Relaxed structures from a DFT study of Pt on Ge's site at the perfect screw dislocation in Ge (Fd-3m)

They can include metastable forms and reference structures, such as a clean host or a free molecule. Learned potentials proposed many of the starting structures, and made any amorphous part.

The defect in the perfect supercell (Ge575Pt, charge +1, net moment 1 μB), relaxed in r2SCAN:
576
Lattice="20.8635 -19.6703 0 20.8635 19.6703 0 0 0 16.0607" pbc="T T T"
Ge 20.866 -17.207 0.002
Ge 23.185 -16.389 0
Ge 16.229 -13.93 0.002
Ge 18.547 -13.112 0
Ge 11.591 -10.655 0.002
Ge 18.546 -10.653 -0.001
Ge 13.909 -9.835 0.001
Ge 13.909 -7.376 0
Ge 9.272 -6.557 0.001
Ge 9.273 -4.098 0.001
Ge 37.11 -4.086 0.017
Ge 4.638 -3.278 0.002
Ge 11.591 -3.279 -0.001
Ge 32.458 -3.272 0.027
Ge 4.637 -0.819 0.002
Ge 25.501 -0.82 -0.002
Ge 32.46 -0.805 0.008
Ge 39.415 -0.811 0.008
Ge 0.006 0.005 0.004
Ge 6.956 0.001 -0.001
Ge 27.819 -0.001 -0.001
Ge 34.777 0.006 0.011
Ge 20.863 2.46 -0.001
Ge 27.818 2.458 0.001
Ge 34.775 2.466 0.006
Ge 23.181 3.279 0
Ge 30.136 3.276 0.004
Ge 37.094 3.281 0.005
Ge 23.181 5.737 0.001
Ge 30.137 5.736 0.003
Ge 18.544 6.56 0
Ge 25.499 6.557 0.002
Ge 32.454 6.556 0.003
Ge 18.544 9.018 0
Ge 25.499 9.015 0.003
Ge 20.862 9.837 0.003
Ge 27.817 9.834 0.002
Ge 20.861 12.295 0.005
Ge 27.818 12.293 0.002
Ge 16.256 13.13 0.026
Ge 23.18 13.115 0.003
Ge 23.183 15.573 0.005
Ge 18.562 16.403 0.012
Ge 19.707 -16.389 2.01
Ge 19.706 -13.931 2.008
Ge 26.66 -13.932 2.004
Ge 15.069 -13.112 2.01
Ge 22.024 -13.111 2.006
Ge 15.069 -10.653 2.008
Ge 22.023 -10.653 2.004
Ge 28.981 -10.653 1.999
Ge 10.431 -9.836 2.01
Ge 17.387 -9.834 2.006
Ge 24.343 -9.834 2.002
Ge 10.431 -7.377 2.009
Ge 17.387 -7.376 2.005
Ge 24.354 -7.377 1.993
Ge 31.309 -7.371 1.987
Ge 12.749 -6.557 2.007
Ge 19.705 -6.554 2.003
Ge 26.679 -6.555 1.989
Ge 33.622 -6.542 2.03
Ge 5.796 -4.098 2.01
Ge 12.75 -4.098 2.007
Ge 19.705 -4.096 2.004
Ge 26.663 -4.099 2.002
Ge 33.616 -4.087 2.033
Ge 8.114 -3.278 2.008
Ge 15.068 -3.278 2.005
Ge 22.023 -3.277 2.003
Ge 28.981 -3.281 2.004
Ge 35.936 -3.273 2.02
Ge 1.162 -0.817 2.012
Ge 8.114 -0.819 2.007
Ge 15.068 -0.819 2.005
Ge 22.023 -0.818 2.005
Ge 28.98 -0.822 2.006
Ge 35.936 -0.815 2.018
Ge 3.48 0.002 2.01
Ge 10.432 0.001 2.005
Ge 17.385 0.002 2.004
Ge 24.341 0.001 2.006
Ge 31.294 0.002 2.019
Ge 38.254 0.005 2.015
Ge 3.479 2.46 2.008
Ge 10.432 2.461 2.004
Ge 17.386 2.462 2.004
Ge 24.341 2.459 2.008
Ge 31.297 2.462 2.012
Ge 38.253 2.463 2.013
Ge 5.796 3.28 2.006
Ge 12.749 3.281 2.002
Ge 19.704 3.28 2.006
Ge 26.659 3.278 2.009
Ge 33.614 3.28 2.014
Ge 12.749 5.743 2
Ge 19.704 5.738 2.006
Ge 26.659 5.737 2.01
Ge 33.614 5.74 2.011
Ge 8.114 6.558 2.002
Ge 15.061 6.573 1.993
Ge 22.022 6.557 2.009
Ge 28.977 6.555 2.011
Ge 15.062 9.044 1.992
Ge 22.022 9.016 2.01
Ge 28.977 9.014 2.01
Ge 10.435 9.841 1.996
Ge 17.387 9.84 2.009
Ge 24.34 9.835 2.01
Ge 17.405 12.294 2.035
Ge 24.34 12.293 2.011
Ge 19.718 13.12 2.019
Ge 26.659 13.113 2.01
Ge 19.713 15.576 2.019
Ge 22.03 16.396 2.014
Ge 20.865 -17.21 4.017
Ge 23.183 -16.391 4.015
Ge 16.229 -13.931 4.017
Ge 23.182 -13.933 4.013
Ge 18.547 -13.111 4.015
Ge 25.5 -13.113 4.011
Ge 11.591 -10.654 4.017
Ge 18.546 -10.653 4.013
Ge 25.501 -10.655 4.009
Ge 13.909 -9.835 4.016
Ge 20.864 -9.834 4.011
Ge 27.819 -9.835 4.006
Ge 13.909 -7.376 4.015
Ge 20.869 -7.376 4.007
Ge 27.822 -7.377 4.003
Ge 9.271 -6.557 4.017
Ge 16.227 -6.556 4.013
Ge 23.189 -6.555 4.004
Ge 30.139 -6.554 3.996
Ge 9.272 -4.099 4.016
Ge 16.228 -4.097 4.013
Ge 23.184 -4.097 4.01
Ge 30.139 -4.097 4.013
Ge 37.095 -4.093 4.027
Ge 4.639 -3.277 4.019
Ge 11.591 -3.278 4.014
Ge 18.545 -3.276 4.012
Ge 25.502 -3.278 4.01
Ge 32.453 -3.269 4.036
Ge 4.638 -0.819 4.017
Ge 11.59 -0.819 4.013
Ge 18.545 -0.817 4.012
Ge 25.501 -0.82 4.012
Ge 32.456 -0.813 4.026
Ge 39.412 -0.817 4.022
Ge 0.002 0.002 4.019
Ge 6.955 0 4.015
Ge 13.908 0.001 4.011
Ge 20.864 0.002 4.013
Ge 27.819 -0.002 4.014
Ge 34.775 0.004 4.024
Ge 6.955 2.459 4.013
Ge 13.908 2.461 4.01
Ge 20.863 2.46 4.014
Ge 27.819 2.457 4.016
Ge 34.775 2.462 4.021
Ge 9.272 3.279 4.012
Ge 16.223 3.285 4.007
Ge 23.182 3.279 4.016
Ge 30.136 3.278 4.021
Ge 37.092 3.281 4.019
Ge 9.273 5.737 4.01
Ge 16.224 5.748 4.006
Ge 23.181 5.737 4.017
Ge 30.137 5.737 4.018
Ge 11.59 6.559 4.008
Ge 18.544 6.558 4.014
Ge 25.499 6.556 4.018
Ge 32.455 6.557 4.019
Ge 11.59 9.017 4.005
Ge 18.546 9.015 4.018
Ge 25.499 9.015 4.018
Ge 13.908 9.839 4.01
Ge 20.864 9.837 4.018
Ge 27.818 9.833 4.019
Ge 13.921 12.293 4.032
Ge 20.87 12.294 4.027
Ge 27.816 12.292 4.019
Ge 16.233 13.119 4.031
Ge 23.187 13.116 4.022
Ge 23.185 15.573 4.022
Ge 18.549 16.395 4.024
Ge 19.705 -16.391 6.024
Ge 19.705 -13.933 6.022
Ge 26.658 -13.934 6.018
Ge 15.069 -13.112 6.025
Ge 22.022 -13.113 6.021
Ge 15.069 -10.654 6.023
Ge 22.022 -10.655 6.019
Ge 28.976 -10.656 6.014
Ge 10.432 -9.836 6.025
Ge 17.387 -9.834 6.021
Ge 24.34 -9.836 6.016
Ge 10.432 -7.377 6.024
Ge 17.389 -7.376 6.019
Ge 24.34 -7.378 6.013
Ge 31.294 -7.378 6.004
Ge 12.75 -6.557 6.022
Ge 19.707 -6.554 6.016
Ge 26.656 -6.556 6.009
Ge 33.607 -6.552 6.024
Ge 5.795 -4.099 6.026
Ge 12.75 -4.098 6.021
Ge 19.706 -4.096 6.019
Ge 26.659 -4.098 6.019
Ge 33.615 -4.096 6.037
Ge 8.114 -3.279 6.024
Ge 15.068 -3.278 6.02
Ge 22.024 -3.277 6.018
Ge 28.976 -3.277 6.02
Ge 35.933 -3.276 6.033
Ge 1.16 -0.819 6.027
Ge 8.113 -0.821 6.022
Ge 15.068 -0.819 6.019
Ge 22.024 -0.819 6.02
Ge 28.978 -0.819 6.023
Ge 35.933 -0.818 6.03
Ge 3.478 0 6.024
Ge 10.431 -0.001 6.021
Ge 17.384 0.004 6.018
Ge 24.342 0 6.021
Ge 31.294 0.002 6.032
Ge 38.251 0.001 6.028
Ge 3.478 2.459 6.022
Ge 10.431 2.457 6.019
Ge 17.385 2.465 6.017
Ge 24.341 2.458 6.023
Ge 31.297 2.46 6.029
Ge 38.251 2.46 6.026
Ge 5.795 3.278 6.021
Ge 12.748 3.277 6.018
Ge 19.703 3.28 6.022
Ge 26.66 3.277 6.024
Ge 33.615 3.28 6.028
Ge 12.748 5.735 6.015
Ge 19.703 5.739 6.024
Ge 26.659 5.735 6.025
Ge 33.615 5.738 6.026
Ge 8.113 6.556 6.017
Ge 15.065 6.554 6.018
Ge 22.021 6.558 6.025
Ge 28.978 6.552 6.028
Ge 15.07 9.011 6.015
Ge 22.021 9.016 6.026
Ge 28.978 9.012 6.027
Ge 10.43 9.834 6.012
Ge 17.385 9.836 6.025
Ge 24.34 9.835 6.027
Ge 17.391 12.293 6.036
Ge 24.337 12.292 6.032
Ge 19.706 13.117 6.032
Ge 26.657 13.113 6.029
Ge 19.706 15.575 6.032
Ge 22.024 16.393 6.028
Ge 20.863 -17.212 8.032
Ge 23.181 -16.393 8.03
Ge 16.228 -13.933 8.032
Ge 23.18 -13.935 8.027
Ge 18.546 -13.113 8.03
Ge 25.497 -13.116 8.025
Ge 11.592 -10.655 8.033
Ge 18.545 -10.655 8.029
Ge 25.497 -10.657 8.023
Ge 13.91 -9.835 8.031
Ge 20.863 -9.835 8.026
Ge 27.814 -9.838 8.02
Ge 13.911 -7.376 8.03
Ge 20.862 -7.376 8.025
Ge 27.81 -7.38 8.015
Ge 9.273 -6.558 8.032
Ge 16.229 -6.555 8.027
Ge 23.179 -6.555 8.02
Ge 30.124 -6.558 8.003
Ge 9.273 -4.099 8.031
Ge 16.228 -4.097 8.028
Ge 23.182 -4.098 8.027
Ge 30.135 -4.1 8.028
Ge 37.089 -4.097 8.041
Ge 4.636 -3.279 8.034
Ge 11.591 -3.28 8.029
Ge 18.545 -3.276 8.026
Ge 25.501 -3.277 8.027
Ge 32.452 -3.28 8.043
Ge 4.636 -0.821 8.032
Ge 11.59 -0.821 8.028
Ge 18.545 -0.816 8.027
Ge 25.501 -0.82 8.03
Ge 32.456 -0.822 8.039
Ge 39.409 -0.82 8.036
Ge 0 0 8.034
Ge 6.954 -0.002 8.03
Ge 13.909 -0.002 8.027
Ge 20.864 0.001 8.028
Ge 27.819 -0.001 8.031
Ge 34.773 -0.001 8.038
Ge 6.953 2.456 8.028
Ge 13.908 2.456 8.024
Ge 20.863 2.459 8.029
Ge 27.819 2.457 8.033
Ge 34.774 2.458 8.035
Ge 9.271 3.276 8.026
Ge 16.225 3.276 8.027
Ge 23.181 3.278 8.03
Ge 30.138 3.271 8.039
Ge 37.091 3.279 8.034
Ge 9.271 5.734 8.024
Ge 16.227 5.736 8.025
Ge 23.181 5.737 8.032
Ge 30.139 5.733 8.037
Ge 11.588 6.553 8.022
Ge 18.543 6.557 8.032
Ge 25.5 6.556 8.033
Ge 32.455 6.556 8.034
Ge 11.586 9.011 8.019
Ge 18.544 9.016 8.033
Ge 25.499 9.014 8.034
Ge 13.904 9.83 8.02
Ge 20.861 9.836 8.035
Ge 27.818 9.833 8.033
Ge 13.912 12.285 8.02
Ge 20.852 12.293 8.044
Ge 27.818 12.292 8.034
Ge 16.222 13.114 8.041
Ge 23.174 13.114 8.041
Ge 23.18 15.572 8.036
Ge 18.544 16.392 8.038
Ge 19.704 -16.392 10.039
Ge 19.704 -13.934 10.037
Ge 26.656 -13.937 10.032
Ge 15.069 -13.115 10.039
Ge 22.022 -13.114 10.035
Ge 15.068 -10.655 10.039
Ge 22.02 -10.656 10.034
Ge 28.973 -10.66 10.026
Ge 10.432 -9.836 10.04
Ge 17.386 -9.835 10.036
Ge 24.338 -9.836 10.03
Ge 10.433 -7.377 10.039
Ge 17.387 -7.376 10.036
Ge 24.333 -7.379 10.028
Ge 31.28 -7.38 10.007
Ge 12.751 -6.557 10.038
Ge 19.705 -6.555 10.034
Ge 26.65 -6.556 10.019
Ge 33.594 -6.565 10.018
Ge 5.795 -4.1 10.04
Ge 12.75 -4.098 10.037
Ge 19.704 -4.096 10.035
Ge 26.66 -4.099 10.035
Ge 8.113 -3.28 10.039
Ge 15.068 -3.278 10.036
Ge 22.023 -3.277 10.034
Ge 28.979 -3.28 10.036
Ge 35.927 -3.283 10.05
Ge 1.157 -0.821 10.041
Ge 8.113 -0.821 10.037
Ge 15.068 -0.819 10.035
Ge 22.023 -0.819 10.036
Ge 28.979 -0.822 10.04
Ge 35.932 -0.824 10.044
Ge 3.476 -0.002 10.039
Ge 10.431 -0.003 10.036
Ge 17.385 0.001 10.036
Ge 24.341 0 10.037
Ge 38.249 -0.001 10.043
Ge 31.3 2.449 10.05
Ge 3.476 2.456 10.037
Ge 10.43 2.455 10.033
Ge 17.386 2.461 10.036
Ge 24.341 2.459 10.038
Ge 38.25 2.458 10.041
Ge 5.793 3.275 10.035
Ge 12.749 3.271 10.032
Ge 19.704 3.279 10.037
Ge 26.659 3.278 10.04
Ge 33.614 3.276 10.042
Ge 12.748 5.729 10.027
Ge 19.704 5.738 10.039
Ge 26.659 5.736 10.04
Ge 33.614 5.736 10.042
Ge 15.063 6.549 10.034
Ge 8.11 6.552 10.03
Ge 22.022 6.557 10.039
Ge 28.977 6.555 10.041
Ge 15.069 9.009 10.021
Ge 22.022 9.015 10.042
Ge 28.978 9.014 10.041
Ge 10.426 9.83 10.025
Ge 17.38 9.835 10.043
Ge 24.34 9.834 10.041
Ge 24.339 12.292 10.043
Ge 26.658 13.113 10.041
Ge 19.7 15.571 10.046
Ge 22.021 16.391 10.044
Ge 33.611 -4.108 10.052
Ge 31.3 -0.018 10.052
Ge 17.354 12.291 10.06
Ge 19.684 13.115 10.057
Ge 20.862 -17.213 12.047
Ge 23.181 -16.394 12.045
Ge 16.227 -13.934 12.047
Ge 23.179 -13.936 12.043
Ge 18.546 -13.114 12.045
Ge 25.498 -13.118 12.04
Ge 11.591 -10.655 12.047
Ge 18.544 -10.655 12.044
Ge 25.492 -10.66 12.038
Ge 13.909 -9.835 12.046
Ge 20.863 -9.835 12.042
Ge 27.811 -9.841 12.032
Ge 13.91 -7.376 12.045
Ge 20.864 -7.376 12.042
Ge 27.795 -7.386 12.029
Ge 9.272 -6.557 12.047
Ge 16.228 -6.556 12.044
Ge 23.183 -6.556 12.039
Ge 30.115 -6.562 12.006
Ge 9.273 -4.099 12.046
Ge 16.228 -4.097 12.043
Ge 23.182 -4.098 12.042
Ge 30.141 -4.106 12.045
Ge 4.637 -3.28 12.048
Ge 11.591 -3.279 12.045
Ge 18.545 -3.277 12.043
Ge 25.5 -3.278 12.043
Ge 4.635 -0.821 12.046
Ge 11.591 -0.82 12.043
Ge 18.545 -0.818 12.043
Ge 25.5 -0.82 12.044
Ge -0.001 -0.002 12.049
Ge 6.954 -0.003 12.045
Ge 13.909 -0.001 12.043
Ge 20.863 0.001 12.043
Ge 27.819 -0.001 12.047
Ge 6.952 2.455 12.043
Ge 13.909 2.459 12.042
Ge 20.863 2.459 12.045
Ge 27.818 2.457 12.047
Ge 9.27 3.271 12.041
Ge 16.225 3.281 12.044
Ge 23.181 3.279 12.046
Ge 30.136 3.275 12.05
Ge 37.092 3.276 12.049
Ge 9.267 5.729 12.037
Ge 16.226 5.742 12.044
Ge 23.181 5.737 12.047
Ge 30.137 5.736 12.049
Ge 11.585 6.537 12.034
Ge 18.544 6.558 12.046
Ge 25.499 6.556 12.048
Ge 32.455 6.556 12.048
Ge 11.583 8.994 12.029
Ge 18.542 9.017 12.05
Ge 25.5 9.015 12.049
Ge 13.895 9.814 12.034
Ge 20.861 9.836 12.049
Ge 27.818 9.834 12.048
Ge 27.818 12.293 12.048
Ge 23.179 13.114 12.05
Ge 23.181 15.572 12.05
Ge 37.08 -4.104 12.06
Ge 32.473 -3.328 12.086
Ge 32.465 -0.843 12.068
Ge 39.406 -0.822 12.051
Ge 34.774 -0.005 12.053
Ge 34.772 2.458 12.051
Ge 13.808 12.275 12.064
Ge 20.859 12.294 12.053
Ge 16.162 13.108 12.082
Ge 18.541 16.388 12.055
Ge 26.656 -13.934 14.048
Ge 22.021 -10.655 14.05
Ge 28.965 -10.658 14.04
Ge 24.341 -9.835 14.047
Ge 24.341 -7.378 14.048
Ge 31.352 -7.382 13.96
Ge 19.705 -6.555 14.05
Ge 26.662 -6.556 14.043
Ge 26.662 -4.098 14.049
Ge 22.023 -3.277 14.05
Ge 10.431 2.459 14.05
Ge 12.749 3.277 14.049
Ge 12.748 5.738 14.047
Ge 8.115 6.55 14.046
Ge 15.06 9.028 14.049
Ge 10.432 9.823 14.03
Ge 19.707 -16.391 14.055
Ge 19.704 -13.932 14.053
Ge 15.069 -13.114 14.055
Ge 22.023 -13.113 14.051
Ge 15.068 -10.654 14.054
Ge 10.431 -9.836 14.055
Ge 17.386 -9.835 14.052
Ge 10.432 -7.377 14.054
Ge 17.387 -7.376 14.051
Ge 12.75 -6.557 14.053
Pt 33.618 -6.569 14.066
Ge 33.641 -4.158 14.122
Ge 5.796 -4.099 14.055
Ge 12.75 -4.098 14.052
Ge 19.705 -4.097 14.05
Ge 8.114 -3.279 14.054
Ge 15.068 -3.278 14.051
Ge 28.982 -3.282 14.051
Ge 35.943 -3.278 14.075
Ge 1.159 -0.819 14.056
Ge 8.113 -0.82 14.053
Ge 15.068 -0.819 14.05
Ge 22.023 -0.819 14.051
Ge 28.978 -0.823 14.054
Ge 35.932 -0.809 14.064
Ge 3.479 -0.001 14.054
Ge 10.432 -0.001 14.051
Ge 17.385 0.002 14.051
Ge 24.341 0 14.052
Ge 31.296 -0.005 14.06
Ge 38.256 0.001 14.06
Ge 3.477 2.459 14.053
Ge 17.386 2.462 14.051
Ge 24.341 2.458 14.053
Ge 31.298 2.458 14.057
Ge 38.25 2.462 14.057
Ge 5.796 3.276 14.051
Ge 19.704 3.28 14.052
Ge 26.659 3.278 14.054
Ge 33.614 3.278 14.058
Ge 19.704 5.738 14.054
Ge 26.659 5.736 14.055
Ge 33.614 5.738 14.056
Ge 15.063 6.563 14.051
Ge 22.022 6.558 14.054
Ge 28.977 6.555 14.056
Ge 22.022 9.016 14.056
Ge 28.977 9.014 14.055
Ge 17.381 9.84 14.055
Ge 24.34 9.835 14.056
Ge 17.373 12.298 14.063
Ge 24.339 12.293 14.057
Ge 19.698 13.116 14.058
Ge 26.658 13.113 14.056
Ge 19.704 15.574 14.06
Ge 22.024 16.393 14.057
Ge 27.847 -7.378 16.034
Ge 30.194 -6.559 16.012
Ge 11.595 9.031 16.046
Ge 13.897 9.895 16.034
Ge 23.183 -13.931 16.059
Ge 25.503 -13.112 16.057
Ge 25.5 -10.653 16.054
Ge 20.864 -9.834 16.058
Ge 27.823 -9.835 16.051
Ge 20.865 -7.375 16.057
Ge 16.227 -6.556 16.059
Ge 23.184 -6.555 16.055
Ge 16.227 -4.097 16.059
Ge 23.183 -4.097 16.057
Ge 30.147 -4.102 16.056
Ge 18.545 -3.277 16.058
Ge 25.502 -3.278 16.056
Ge 11.591 -0.819 16.059
Ge 18.545 -0.818 16.058
Ge 13.909 0 16.058
Ge 20.863 0.001 16.058
Ge 6.956 2.46 16.059
Ge 13.909 2.46 16.057
Ge 9.274 3.281 16.057
Ge 16.225 3.281 16.058
Ge 9.274 5.742 16.055
Ge 16.226 5.743 16.057
Ge 11.593 6.565 16.052
Ge 13.916 12.391 16.052
